Relaxed structures from a DFT study of Ni on Rh's site at the intrinsic stacking fault on (111) in Rh (Fm-3m)

They can include metastable forms and reference structures, such as a clean host or a free molecule. Learned potentials proposed many of the starting structures, and made any amorphous part.

A guest at one site (NiRh131, net moment 3.3 μB), relaxed in r2SCAN:
132
Lattice="8.0634 -4.6554 0 0 9.3109 0 0 0 24.1441" pbc="T T T"
Rh 4.032 -2.328 -0.001
Rh 6.719 -2.328 -0.001
Rh 0 0 -0.002
Rh 2.688 0 -0.002
Rh 5.376 0 -0.001
Rh 1.344 2.328 -0.002
Rh 4.032 2.328 -0.001
Rh 6.719 2.328 -0.001
Rh 0 4.656 -0.001
Rh 2.688 4.656 -0.001
Rh 5.376 4.655 -0.001
Rh 1.344 6.983 -0.001
Rh 5.376 -3.103 2.195
Rh 1.344 -0.776 2.194
Rh 4.033 -0.776 2.195
Rh 6.719 -0.776 2.195
Rh 0 1.552 2.194
Rh 2.688 1.552 2.194
Rh 5.376 1.552 2.195
Rh 1.344 3.881 2.195
Rh 4.032 3.879 2.195
Rh 6.719 3.879 2.195
Rh 0 6.207 2.195
Rh 2.688 6.207 2.195
Rh 2.689 -1.551 4.389
Rh 5.378 -1.553 4.395
Rh 1.344 0.776 4.392
Rh 4.032 0.775 4.389
Rh 6.72 0.776 4.39
Rh 0.001 3.104 4.389
Rh 2.687 3.104 4.389
Rh 5.373 3.102 4.395
Rh 8.063 3.104 4.389
Rh 1.344 5.434 4.395
Rh 4.032 5.431 4.39
Rh 6.72 5.43 4.389
Rh 4.031 -2.328 6.589
Rh 6.72 -2.328 6.589
Rh 0.001 0 6.589
Rh 2.687 0 6.589
Rh 5.375 0.001 6.589
Rh 1.344 2.327 6.589
Rh 4.031 2.328 6.589
Rh 6.72 2.327 6.589
Rh -0.001 4.655 6.589
Rh 2.688 4.655 6.589
Rh 5.376 4.656 6.589
Rh 1.344 6.983 6.589
Rh 5.378 -3.103 8.784
Rh 1.344 -0.765 8.788
Rh 4.028 -0.773 8.781
Rh 6.72 -0.779 8.784
Rh 0.009 1.547 8.788
Rh 2.679 1.547 8.788
Rh 5.373 1.553 8.784
Rh 1.344 3.875 8.781
Rh 4.031 3.877 8.784
Rh 6.724 3.882 8.781
Rh 0.002 6.209 8.784
Rh 2.686 6.209 8.784
Rh 6.744 -3.883 10.967
Rh 5.375 -1.551 10.968
Rh 2.679 -1.529 10.967
Ni 1.344 0.776 10.963
Rh 4.008 0.773 10.967
Rh 6.72 0.776 10.968
Rh 0.015 3.084 10.967
Rh 2.673 3.084 10.967
Rh 5.377 3.104 10.968
Rh 1.344 5.43 10.968
Rh 4.032 5.431 10.968
Rh 0.009 7.781 10.967
Rh 5.38 -3.103 13.17
Rh 1.344 -0.762 13.157
Rh 4.033 -0.776 13.171
Rh 6.721 -0.78 13.17
Rh 0.012 1.545 13.157
Rh 2.676 1.545 13.157
Rh 5.371 1.552 13.17
Rh 1.344 3.881 13.171
Rh 4.03 3.875 13.17
Rh 6.719 3.879 13.171
Rh 0.003 6.211 13.17
Rh 2.685 6.211 13.17
Rh 1.344 0.776 15.35
Rh 6.721 -3.879 15.36
Rh 2.687 -1.551 15.36
Rh 5.375 -1.552 15.36
Rh 4.031 0.777 15.36
Rh 6.72 0.776 15.359
Rh 0 3.102 15.36
Rh 2.688 3.102 15.36
Rh 5.376 3.104 15.36
Rh 1.344 5.431 15.36
Rh 4.032 5.431 15.359
Rh 0.001 7.759 15.36
Rh 4.031 -2.327 17.552
Rh 6.72 -2.328 17.554
Rh 0.001 0.001 17.553
Rh 2.687 0.001 17.553
Rh 5.375 0 17.552
Rh 1.344 2.326 17.553
Rh 4.032 2.328 17.554
Rh 6.72 2.328 17.552
Rh 0 4.655 17.552
Rh 2.687 4.655 17.552
Rh 5.377 4.656 17.552
Rh 1.344 6.983 17.554
Rh 5.375 -3.103 19.751
Rh 1.344 -0.776 19.753
Rh 4.032 -0.776 19.751
Rh 6.719 -0.776 19.751
Rh 0 1.552 19.753
Rh 2.688 1.552 19.753
Rh 5.376 1.552 19.751
Rh 1.344 3.879 19.751
Rh 4.032 3.88 19.751
Rh 6.72 3.88 19.751
Rh 0 6.207 19.751
Rh 2.688 6.207 19.751
Rh 6.719 -3.88 21.948
Rh 2.688 -1.552 21.948
Rh 5.375 -1.551 21.947
Rh 1.344 0.776 21.948
Rh 4.032 0.776 21.948
Rh 6.72 0.776 21.947
Rh 0 3.104 21.948
Rh 2.688 3.104 21.948
Rh 5.376 3.104 21.947
Rh 1.344 5.431 21.947
Rh 4.032 5.431 21.947
Rh 0 7.759 21.948

A guest at one site (NiRh131, net moment 3.2 μB), relaxed in r2SCAN:
132
Lattice="8.0634 -4.6554 0 0 9.3109 0 0 0 24.1441" pbc="T T T"
Rh 4.031 -2.327 0.001
Rh 6.72 -2.328 0.001
Rh -0.001 0 0
Rh 2.688 0 0.001
Rh 5.376 0 0
Rh 1.344 2.328 0.001
Rh 4.031 2.328 0.001
Rh 6.719 2.328 0.001
Rh 0 4.655 0.001
Rh 2.688 4.656 0
Rh 5.376 4.655 0.001
Rh 1.344 6.983 0.001
Rh 5.376 -3.104 2.195
Rh 1.343 -0.776 2.194
Rh 4.033 -0.776 2.194
Rh 6.723 -0.778 2.201
Rh -0.001 1.551 2.194
Rh 2.688 1.552 2.197
Rh 5.376 1.551 2.194
Rh 1.344 3.881 2.194
Rh 4.031 3.881 2.194
Rh 6.716 3.878 2.201
Rh 0 6.207 2.195
Rh 2.688 6.211 2.201
Rh 6.721 -3.878 4.391
Rh 5.374 -1.551 4.391
Rh 2.688 -1.549 4.392
Rh 1.345 0.777 4.39
Rh 4.03 0.777 4.39
Rh 6.718 0.777 4.391
Rh 0.002 3.102 4.392
Rh 2.688 3.102 4.39
Rh 5.374 3.102 4.392
Rh 1.343 5.429 4.391
Rh 4.032 5.429 4.391
Rh 0.002 7.76 4.391
Rh 6.72 -2.326 6.589
Rh 0.003 0.002 6.589
Rh 2.688 0.009 6.598
Rh 5.372 0.002 6.589
Rh 8.062 -0.002 6.589
Rh 1.352 2.323 6.598
Rh 4.024 2.323 6.598
Rh 6.719 2.33 6.589
Rh 2.688 4.651 6.589
Rh 5.377 4.654 6.589
Rh 1.346 6.983 6.589
Rh 4.03 6.983 6.589
Rh 5.376 -3.104 8.777
Rh 1.355 -0.758 8.777
Rh 4.021 -0.758 8.777
Rh 6.72 -0.776 8.778
Rh 0.021 1.552 8.777
Ni 2.688 1.552 8.769
Rh 5.355 1.552 8.777
Rh 1.354 3.861 8.777
Rh 4.022 3.861 8.777
Rh 6.719 3.879 8.778
Rh 0 6.207 8.777
Rh 2.688 6.207 8.778
Rh 1.36 0.785 10.944
Rh 4.016 0.785 10.944
Rh 2.688 3.085 10.944
Rh 6.723 -3.881 10.963
Rh 2.688 -1.553 10.961
Rh 5.376 -1.548 10.963
Rh 6.716 0.774 10.963
Rh -0.001 3.104 10.961
Rh 5.376 3.104 10.961
Rh 1.347 5.43 10.963
Rh 4.029 5.43 10.963
Rh 0 7.763 10.963
Rh 5.376 -3.104 13.172
Rh 1.344 -0.774 13.169
Rh 4.031 -0.774 13.169
Rh 6.719 -0.776 13.173
Rh 0.002 1.551 13.169
Rh 2.688 1.552 13.161
Rh 5.374 1.551 13.169
Rh 1.345 3.878 13.169
Rh 4.03 3.878 13.169
Rh 6.72 3.88 13.173
Rh 0 6.207 13.172
Rh 2.688 6.207 13.173
Rh 6.719 -3.879 15.362
Rh 2.688 -1.551 15.361
Rh 5.375 -1.552 15.362
Rh 1.344 0.776 15.36
Rh 4.032 0.776 15.36
Rh 6.72 0.776 15.362
Rh 0 3.103 15.361
Rh 2.688 3.104 15.36
Rh 5.375 3.103 15.361
Rh 1.343 5.431 15.362
Rh 4.032 5.431 15.362
Rh 0 7.759 15.362
Rh 4.031 -2.327 17.555
Rh 6.72 -2.328 17.555
Rh 0 0 17.554
Rh 2.688 0.001 17.555
Rh 5.375 0 17.554
Rh 1.345 2.327 17.555
Rh 4.031 2.327 17.555
Rh 6.719 2.328 17.555
Rh 0 4.655 17.555
Rh 2.688 4.655 17.554
Rh 5.375 4.655 17.555
Rh 1.344 6.984 17.555
Rh 5.376 -3.104 19.754
Rh 1.344 -0.776 19.753
Rh 4.032 -0.776 19.753
Rh 6.719 -0.776 19.754
Rh 0 1.552 19.753
Rh 2.688 1.552 19.754
Rh 5.376 1.552 19.753
Rh 1.343 3.88 19.753
Rh 4.032 3.88 19.753
Rh 6.72 3.88 19.754
Rh 0 6.207 19.754
Rh 2.688 6.207 19.754
Rh 6.72 -3.88 21.95
Rh 2.688 -1.552 21.95
Rh 5.376 -1.552 21.95
Rh 1.344 0.776 21.948
Rh 4.031 0.776 21.948
Rh 6.719 0.776 21.95
Rh 0 3.104 21.95
Rh 2.688 3.103 21.948
Rh 5.376 3.104 21.95
Rh 1.344 5.431 21.95
Rh 4.032 5.431 21.95
Rh 0 7.759 21.95

A guest at one site (NiRh131, net moment 2.3 μB), relaxed in r2SCAN:
132
Lattice="8.0634 -4.6554 0 0 9.3109 0 0 0 24.1441" pbc="T T T"
Rh 4.035 -2.329 0.006
Rh 6.72 -2.327 0
Rh 0 0 0.003
Rh 2.688 -0.001 0
Rh 5.376 0 0.001
Rh 1.343 2.328 0
Rh 4.029 2.326 0.006
Rh 6.719 2.328 0
Rh 0 4.659 0.006
Rh 2.688 4.655 0.001
Rh 5.375 4.655 0
Rh 1.345 6.983 0
Rh 5.378 -3.105 2.198
Rh 1.343 -0.775 2.196
Rh 4.03 -0.774 2.197
Rh 6.719 -0.778 2.197
Rh 0 1.55 2.196
Rh 2.685 1.55 2.198
Rh 5.378 1.552 2.197
Rh 1.345 3.878 2.197
Rh 4.033 3.881 2.197
Rh 6.721 3.88 2.196
Rh 0 6.21 2.198
Rh 2.686 6.208 2.197
Rh 6.729 -3.885 4.401
Rh 2.685 -1.55 4.392
Rh 5.374 -1.554 4.391
Rh 1.335 0.77 4.401
Rh 4.03 0.778 4.391
Rh 6.722 0.776 4.391
Rh 0 3.1 4.392
Rh 2.689 3.101 4.391
Rh 5.379 3.105 4.392
Rh 1.341 5.431 4.391
Rh 4.033 5.433 4.391
Rh 0 7.77 4.401
Rh 4.031 -2.328 6.584
Rh 6.729 -2.345 6.584
Ni 0 0 6.582
Rh 2.668 0 6.584
Rh 5.376 0 6.584
Rh 1.334 2.311 6.584
Rh 4.032 2.328 6.584
Rh 6.73 2.345 6.584
Rh 0 4.655 6.584
Rh 2.688 4.655 6.584
Rh 5.395 4.656 6.584
Rh 1.334 7 6.584
Rh 5.378 -3.105 8.77
Rh 1.333 -0.77 8.76
Rh 4.03 -0.778 8.771
Rh 6.722 -0.776 8.771
Rh 0 1.539 8.76
Rh 2.685 1.55 8.77
Rh 5.375 1.555 8.771
Rh 1.341 3.879 8.771
Rh 4.034 3.877 8.771
Rh 6.73 3.886 8.76
Rh 0 6.21 8.77
Rh 2.689 6.21 8.771
Rh 6.72 -3.88 10.962
Rh 5.376 -1.552 10.961
Rh 2.683 -1.549 10.96
Rh 1.344 0.776 10.962
Rh 4.031 0.776 10.961
Rh 6.72 0.777 10.961
Rh 0 3.098 10.96
Rh 2.687 3.103 10.961
Rh 5.381 3.107 10.96
Rh 1.344 5.432 10.961
Rh 4.032 5.431 10.961
Rh 0 7.759 10.962
Rh 5.375 -3.103 13.174
Rh 1.344 -0.776 13.173
Rh 4.031 -0.776 13.17
Rh 6.72 -0.777 13.17
Rh 0 1.552 13.173
Rh 2.689 1.552 13.174
Rh 5.376 1.553 13.17
Rh 1.343 3.879 13.17
Rh 4.033 3.88 13.17
Rh 6.719 3.879 13.173
Rh 0 6.206 13.174
Rh 2.687 6.208 13.17
Rh 6.719 -3.879 15.363
Rh 2.688 -1.552 15.363
Rh 5.376 -1.552 15.363
Rh 1.344 0.776 15.363
Rh 4.032 0.775 15.363
Rh 6.719 0.776 15.363
Rh 0 3.104 15.363
Rh 2.687 3.104 15.363
Rh 5.375 3.103 15.363
Rh 1.344 5.432 15.363
Rh 4.032 5.431 15.363
Rh 0 7.759 15.363
Rh 4.032 -2.328 17.557
Rh 6.719 -2.328 17.556
Rh 0 0 17.557
Rh 2.688 0 17.556
Rh 5.376 0 17.556
Rh 1.344 2.328 17.556
Rh 4.032 2.328 17.557
Rh 6.72 2.328 17.556
Rh 0 4.656 17.557
Rh 2.688 4.655 17.556
Rh 5.376 4.656 17.556
Rh 1.344 6.983 17.556
Rh 5.376 -3.104 19.756
Rh 1.344 -0.776 19.754
Rh 4.032 -0.776 19.755
Rh 6.72 -0.776 19.755
Rh 0 1.552 19.754
Rh 2.688 1.552 19.756
Rh 5.376 1.552 19.755
Rh 1.344 3.88 19.755
Rh 4.032 3.879 19.755
Rh 6.72 3.88 19.754
Rh 0 6.207 19.756
Rh 2.688 6.207 19.755
Rh 6.72 -3.88 21.951
Rh 2.688 -1.552 21.95
Rh 5.376 -1.552 21.951
Rh 1.344 0.776 21.951
Rh 4.032 0.776 21.951
Rh 6.72 0.776 21.951
Rh 0 3.104 21.95
Rh 2.688 3.103 21.951
Rh 5.375 3.103 21.95
Rh 1.344 5.431 21.951
Rh 4.032 5.431 21.951
Rh 0 7.759 21.951

A guest at one site (NiRh131, net moment 2.2 μB), relaxed in r2SCAN:
132
Lattice="8.0634 -4.6554 0 0 9.3109 0 0 0 24.1441" pbc="T T T"
Rh 6.721 -2.326 0.003
Rh 0.003 0.002 0.004
Rh 2.688 0.011 0.014
Rh 5.373 0.002 0.004
Rh 8.062 -0.002 0.003
Rh 1.354 2.322 0.014
Rh 4.022 2.322 0.014
Rh 6.718 2.33 0.003
Rh 2.688 4.652 0.004
Rh 5.377 4.653 0.003
Rh 1.346 6.983 0.003
Rh 4.029 6.983 0.003
Rh 5.376 -3.104 2.192
Rh 1.354 -0.759 2.192
Rh 4.022 -0.759 2.192
Rh 6.72 -0.776 2.192
Rh 0.02 1.552 2.192
Ni 2.688 1.552 2.192
Rh 5.356 1.552 2.192
Rh 1.354 3.863 2.192
Rh 4.022 3.863 2.192
Rh 6.719 3.879 2.192
Rh 0 6.207 2.192
Rh 2.688 6.207 2.192
Rh 2.688 -1.548 4.381
Rh 5.377 -1.55 4.382
Rh 1.354 0.781 4.371
Rh 4.022 0.781 4.371
Rh 6.718 0.774 4.382
Rh 0.003 3.102 4.381
Rh 2.688 3.092 4.371
Rh 5.373 3.102 4.381
Rh 8.062 3.106 4.382
Rh 1.347 5.431 4.382
Rh 4.029 5.431 4.382
Rh 6.721 5.429 4.382
Rh 4.033 -2.325 6.58
Rh 6.721 -2.33 6.58
Rh 0.003 0.002 6.578
Rh 2.688 0.001 6.579
Rh 5.373 0.002 6.578
Rh 1.345 2.327 6.579
Rh 4.031 2.327 6.579
Rh 6.718 2.326 6.58
Rh 0.003 4.655 6.58
Rh 2.688 4.652 6.578
Rh 5.373 4.655 6.58
Rh 1.343 6.985 6.58
Rh 5.376 -3.104 8.773
Rh 1.344 -0.777 8.774
Rh 4.031 -0.777 8.774
Rh 6.717 -0.774 8.768
Rh 0 1.553 8.774
Rh 2.688 1.552 8.77
Rh 5.376 1.553 8.774
Rh 1.343 3.879 8.774
Rh 4.033 3.879 8.774
Rh 6.722 3.881 8.768
Rh 0 6.207 8.773
Rh 2.688 6.204 8.768
Rh 6.72 -3.879 10.963
Rh 2.688 -1.552 10.963
Rh 5.375 -1.551 10.963
Rh 1.344 0.776 10.963
Rh 4.031 0.776 10.963
Rh 6.719 0.776 10.963
Rh 0 3.104 10.963
Rh 2.688 3.103 10.963
Rh 5.376 3.104 10.963
Rh 1.344 5.431 10.963
Rh 4.032 5.431 10.963
Rh 0 7.759 10.963
Rh 5.376 -3.104 13.173
Rh 1.344 -0.776 13.175
Rh 4.032 -0.776 13.175
Rh 6.719 -0.776 13.175
Rh 0 1.552 13.175
Rh 2.688 1.552 13.175
Rh 5.376 1.552 13.175
Rh 1.344 3.88 13.175
Rh 4.032 3.88 13.175
Rh 6.72 3.88 13.175
Rh 0 6.207 13.173
Rh 2.688 6.207 13.175
Rh 6.719 -3.88 15.367
Rh 2.688 -1.552 15.366
Rh 5.376 -1.552 15.367
Rh 1.344 0.776 15.365
Rh 4.031 0.776 15.365
Rh 6.72 0.776 15.367
Rh 0 3.104 15.366
Rh 2.688 3.103 15.365
Rh 5.376 3.104 15.366
Rh 1.344 5.432 15.367
Rh 4.032 5.432 15.367
Rh 0 7.759 15.367
Rh 4.032 -2.327 17.56
Rh 6.72 -2.328 17.56
Rh 0 0 17.559
Rh 2.688 0 17.559
Rh 5.376 0 17.559
Rh 1.344 2.328 17.559
Rh 4.032 2.328 17.559
Rh 6.719 2.328 17.56
Rh 0 4.655 17.56
Rh 2.688 4.656 17.559
Rh 5.375 4.655 17.56
Rh 1.344 6.984 17.56
Rh 5.376 -3.104 19.757
Rh 1.343 -0.776 19.756
Rh 4.032 -0.776 19.756
Rh 6.722 -0.777 19.762
Rh 0 1.551 19.756
Rh 2.688 1.552 19.759
Rh 5.376 1.551 19.756
Rh 1.344 3.88 19.756
Rh 4.031 3.88 19.756
Rh 6.717 3.878 19.762
Rh 0 6.207 19.757
Rh 2.688 6.21 19.762
Rh 6.721 -3.878 21.953
Rh 5.373 -1.551 21.953
Rh 2.688 -1.549 21.954
Rh 1.345 0.777 21.953
Rh 4.03 0.777 21.953
Rh 6.718 0.778 21.953
Rh 0.002 3.102 21.954
Rh 2.688 3.102 21.953
Rh 5.373 3.102 21.954
Rh 1.343 5.429 21.953
Rh 4.032 5.429 21.953
Rh 0.002 7.76 21.953

A guest at one site (NiRh131, net moment 2.4 μB), relaxed in r2SCAN:
132
Lattice="8.0634 -4.6554 0 0 9.3109 0 0 0 24.1441" pbc="T T T"
Rh 4.032 -2.328 -0.002
Rh 6.729 -2.345 -0.002
Ni 0 0 -0.002
Rh 2.668 0 -0.002
Rh 5.376 0 -0.002
Rh 1.334 2.311 -0.002
Rh 4.032 2.328 -0.002
Rh 6.729 2.345 -0.002
Rh 0 4.655 -0.002
Rh 2.688 4.655 -0.002
Rh 5.395 4.655 -0.002
Rh 1.334 7 -0.002
Rh 5.379 -3.105 2.187
Rh 1.334 -0.77 2.177
Rh 4.03 -0.778 2.188
Rh 6.722 -0.776 2.188
Rh 0 1.54 2.177
Rh 2.685 1.55 2.187
Rh 5.374 1.554 2.188
Rh 1.341 3.879 2.188
Rh 4.033 3.877 2.188
Rh 6.73 3.885 2.177
Rh 0 6.211 2.187
Rh 2.689 6.21 2.188
Rh 6.721 -3.88 4.383
Rh 2.686 -1.551 4.381
Rh 5.378 -1.552 4.382
Rh 1.343 0.775 4.383
Rh 4.03 0.774 4.382
Rh 6.719 0.778 4.382
Rh 0 3.101 4.381
Rh 2.685 3.103 4.382
Rh 5.378 3.105 4.381
Rh 1.345 5.434 4.382
Rh 4.033 5.43 4.382
Rh 0 7.76 4.383
Rh 4.029 -2.326 6.576
Rh 6.719 -2.328 6.582
Rh 0 0 6.579
Rh 2.688 0.001 6.582
Rh 5.376 0 6.581
Rh 1.345 2.328 6.582
Rh 4.035 2.329 6.576
Rh 6.72 2.327 6.582
Rh 0 4.652 6.576
Rh 2.688 4.655 6.581
Rh 5.375 4.656 6.582
Rh 1.343 6.982 6.582
Rh 5.375 -3.103 8.774
Rh 1.344 -0.776 8.774
Rh 4.031 -0.776 8.773
Rh 6.72 -0.776 8.773
Rh 0 1.551 8.774
Rh 2.689 1.552 8.774
Rh 5.376 1.552 8.773
Rh 1.344 3.879 8.773
Rh 4.032 3.88 8.773
Rh 6.72 3.88 8.774
Rh 0 6.206 8.774
Rh 2.688 6.208 8.773
Rh 6.72 -3.88 10.965
Rh 2.688 -1.552 10.964
Rh 5.376 -1.552 10.964
Rh 1.344 0.776 10.965
Rh 4.032 0.776 10.964
Rh 6.72 0.776 10.964
Rh 0 3.104 10.964
Rh 2.688 3.104 10.964
Rh 5.376 3.104 10.964
Rh 1.344 5.431 10.964
Rh 4.032 5.431 10.964
Rh 0 7.759 10.965
Rh 5.376 -3.104 13.177
Rh 1.344 -0.776 13.175
Rh 4.032 -0.776 13.177
Rh 6.72 -0.776 13.177
Rh 0 1.552 13.175
Rh 2.688 1.552 13.177
Rh 5.376 1.552 13.177
Rh 1.344 3.88 13.177
Rh 4.032 3.879 13.177
Rh 6.72 3.88 13.175
Rh 0 6.207 13.177
Rh 2.688 6.207 13.177
Rh 6.72 -3.88 15.367
Rh 2.689 -1.552 15.367
Rh 5.376 -1.552 15.368
Rh 1.344 0.776 15.367
Rh 4.031 0.776 15.368
Rh 6.72 0.776 15.368
Rh 0 3.105 15.367
Rh 2.688 3.103 15.368
Rh 5.375 3.103 15.367
Rh 1.344 5.432 15.368
Rh 4.032 5.431 15.368
Rh 0 7.759 15.367
Rh 4.035 -2.329 17.565
Rh 6.72 -2.327 17.559
Rh 0 0 17.562
Rh 2.688 -0.001 17.559
Rh 5.376 0 17.559
Rh 1.343 2.328 17.559
Rh 4.029 2.326 17.565
Rh 6.719 2.328 17.559
Rh 0 4.659 17.565
Rh 2.688 4.655 17.559
Rh 5.375 4.655 17.559
Rh 1.345 6.983 17.559
Rh 5.378 -3.105 19.76
Rh 1.343 -0.775 19.758
Rh 4.03 -0.774 19.759
Rh 6.719 -0.778 19.759
Rh 0 1.551 19.758
Rh 2.686 1.551 19.76
Rh 5.378 1.552 19.759
Rh 1.345 3.877 19.759
Rh 4.033 3.881 19.759
Rh 6.721 3.88 19.758
Rh 0 6.21 19.76
Rh 2.685 6.208 19.759
Rh 6.73 -3.885 21.963
Rh 2.685 -1.55 21.954
Rh 5.374 -1.554 21.953
Rh 1.334 0.77 21.963
Rh 4.03 0.778 21.953
Rh 6.722 0.776 21.953
Rh 0 3.1 21.954
Rh 2.689 3.101 21.953
Rh 5.379 3.105 21.954
Rh 1.341 5.432 21.953
Rh 4.033 5.434 21.953
Rh 0 7.771 21.963
